Relaxed surfaces of DyIr2Si2 (I4/mmm)

Miller indices refer to the conventional cell with roughly a = 4.0 Å, c = 9.9 Å. A slab's termination, or an adsorbate's site, needn't be the most stable one. Unless it was free, the lattice is the bulk crystal's, which may come from another functional.

A (001) slab (3 Dy, 6 Ir and 6 Si atoms), relaxed in r2SCAN with the first 5 atoms held:
15
Lattice="4.0575 0 0 0 4.0575 0 0 0 28.9987" pbc="T T F"
Dy 2.029 2.029 12.626
Si 0 0 13.834
Ir 2.029 0 15.103
Ir 0 2.029 15.103
Si 2.029 2.029 16.373
Dy 0 0 7.955
Si 2.029 2.029 8.783
Ir 2.029 0 10.131
Ir 0 2.029 10.131
Si 0 0 11.453
Dy 0 0 17.544
Si 2.029 2.029 18.8
Ir 2.029 0 19.994
Ir 0 2.029 19.994
Si 0 0 21.2

A (001) slab (6 Dy, 12 Ir and 12 Si atoms), relaxed in r2SCAN:
30
Lattice="4.0575 0 0 0 8.1151 0 0 0 30.2067" pbc="T T F"
Dy 0 -0.001 8.038
Si 2.029 2.058 8.841
Si 2.029 6.062 8.853
Ir 2.029 0.005 10.202
Ir 0 2.026 10.154
Ir 2.029 4.057 10.17
Ir 0 6.094 10.163
Si 0 0.007 11.429
Si 0 4.055 11.387
Dy 2.029 2.019 12.663
Dy 2.029 6.098 12.652
Si 0 0.004 13.834
Si 0 4.056 13.822
Ir 2.029 -0.001 15.112
Ir 0 2.03 15.113
Ir 2.029 4.057 15.093
Ir 0 6.087 15.095
Si 2.029 2.031 16.385
Si 2.029 6.083 16.372
Dy 0 4.067 17.544
Dy 0 8.103 17.554
Si 2.029 2.031 18.819
Si 2.029 6.08 18.778
Ir 0 2.029 20.037
Ir 0 6.082 20.005
Ir 2.029 8.108 20.044
Ir 2.029 4.061 20.053
Si 0 0.024 21.353
Si 0 4.028 21.366
Dy 2.029 6.087 22.169

A (103) slab (6 Dy, 12 Ir and 12 Si atoms), relaxed in r2SCAN:
30
Lattice="4.0575 0 0 -2.0288 7.8486 0 0 0 29.4305" pbc="T T F"
Si 0 7.08 7.944
Ir 2.029 1.661 7.954
Dy 2.029 4.83 8.379
Si 0 2.469 8.561
Ir 2.029 7.831 8.943
Ir 0 6.287 10.272
Si 0 3.914 10.524
Dy 2.029 1.601 10.836
Si 2.029 7.096 11.196
Ir 2.029 4.697 11.51
Ir 0 3.135 12.806
Si 0 0.761 13.089
Dy 0 6.269 13.433
Si 2.029 3.927 13.777
Ir 2.029 1.552 14.081
Ir 2.029 7.817 15.349
Si 2.029 5.442 15.654
Dy 0 3.1 15.998
Si 2.029 0.759 16.342
Ir 0 6.234 16.625
Ir 2.029 4.672 17.921
Si 2.029 2.273 18.235
Dy 2.029 7.768 18.594
Si 0 5.455 18.906
Ir 0 3.082 19.158
Ir 2.029 1.538 20.488
Si 0 6.9 20.87
Dy 2.029 4.539 21.052
Si 0 2.289 21.487
Ir 2.029 7.708 21.477

A (105) slab (12 Dy, 24 Ir and 24 Si atoms), relaxed in r2SCAN:
60
Lattice="4.0575 0 0 0 22.5793 0 0 0 26.0264" pbc="T T F"
Si 2.029 2.383 7.883
Dy 0 0.191 7.974
Si 0 13.735 7.991
Ir 2.029 4.74 8.416
Ir 0 16.078 8.353
Ir 0 2.882 9.036
Ir 2.029 14.236 9.052
Si 0 5.412 9.163
Si 2.029 16.699 9.161
Dy 2.029 7.695 9.559
Si 0 9.972 9.61
Dy 0 18.974 9.591
Si 2.029 21.235 9.576
Ir 0 12.362 9.905
Ir 2.029 1.066 9.968
Ir 2.029 10.525 10.772
Ir 0 21.83 10.813
Si 2.029 12.899 10.992
Si 0 1.64 11.074
Dy 2.029 4.018 11.197
Dy 0 15.346 11.199
Si 0 6.347 11.419
Si 2.029 17.664 11.427
Ir 0 8.722 11.694
Ir 2.029 20.041 11.704
Ir 2.029 6.893 12.543
Ir 0 18.194 12.56
Si 2.029 9.283 12.8
Si 0 20.582 12.864
Dy 2.029 0.334 13.01
Dy 0 11.66 13.016
Si 0 2.712 13.227
Si 2.029 13.992 13.162
Ir 0 5.102 13.483
Ir 2.029 16.38 13.466
Ir 2.029 3.272 14.332
Ir 0 14.533 14.322
Si 2.029 5.647 14.608
Si 0 16.909 14.599
Dy 0 7.976 14.83
Dy 2.029 19.228 14.828
Si 2.029 10.354 14.952
Si 0 21.675 15.034
Ir 2.029 12.743 15.213
Ir 0 1.469 15.254
Ir 0 10.928 16.058
Ir 2.029 22.211 16.121
Si 2.029 2.023 16.416
Dy 2.029 15.6 16.435
Dy 0 4.3 16.468
Si 0 13.339 16.45
Si 2.029 6.582 16.864
Si 0 17.875 16.866
Ir 2.029 9.112 16.99
Ir 0 20.338 16.974
Ir 0 7.254 17.61
Ir 2.029 18.496 17.673
Si 2.029 20.838 18.035
Si 0 9.611 18.143
Dy 2.029 11.803 18.052

A (104) slab (10 Dy, 20 Ir and 20 Si atoms), relaxed in r2SCAN with the first 15 atoms held:
50
Lattice="4.0575 0 0 0 19.0171 0 0 0 25.9661" pbc="T T F"
Ir 0 8.188 11.926
Dy 2.029 12.942 11.926
Si 0 15.304 11.899
Ir 0 17.697 11.926
Si 0 10.581 11.952
Dy 0 1.702 12.983
Si 2.029 4.064 12.957
Ir 2.029 6.457 12.983
Ir 2.029 15.965 12.983
Si 2.029 18.359 13.009
Ir 0 4.725 14.04
Dy 2.029 9.48 14.04
Si 0 11.841 14.014
Ir 0 14.234 14.04
Si 0 7.119 14.067
Si 0 3.344 7.805
Ir 0 5.711 7.95
Si 2.029 6.393 8.698
Si 2.029 11.029 8.736
Ir 2.029 3.934 8.815
Dy 0 8.74 8.866
Ir 2.029 13.426 9.058
Si 0 18.756 9.75
Ir 0 2.148 9.836
Ir 0 11.632 9.827
Si 0 14.143 9.758
Dy 2.029 16.474 9.914
Si 2.029 7.54 10.842
Ir 2.029 0.393 10.866
Si 2.029 2.777 10.873
Dy 0 5.213 10.856
Ir 2.029 9.921 10.915
Si 2.029 0.609 15.048
Ir 2.029 12.503 15.047
Ir 2.029 3.017 15.099
Si 2.029 14.885 15.129
Dy 0 17.234 15.135
Dy 2.029 5.987 16.033
Ir 0 1.281 16.098
Ir 0 10.802 16.141
Si 0 8.293 16.22
Si 0 3.722 16.27
Ir 2.029 9.017 16.918
Dy 0 13.697 17.108
Si 2.029 11.413 17.231
Ir 2.029 18.563 17.184
Si 2.029 16.024 17.283
Dy 2.029 2.32 18.003
Ir 0 16.762 17.962
Si 0 0.141 18.288
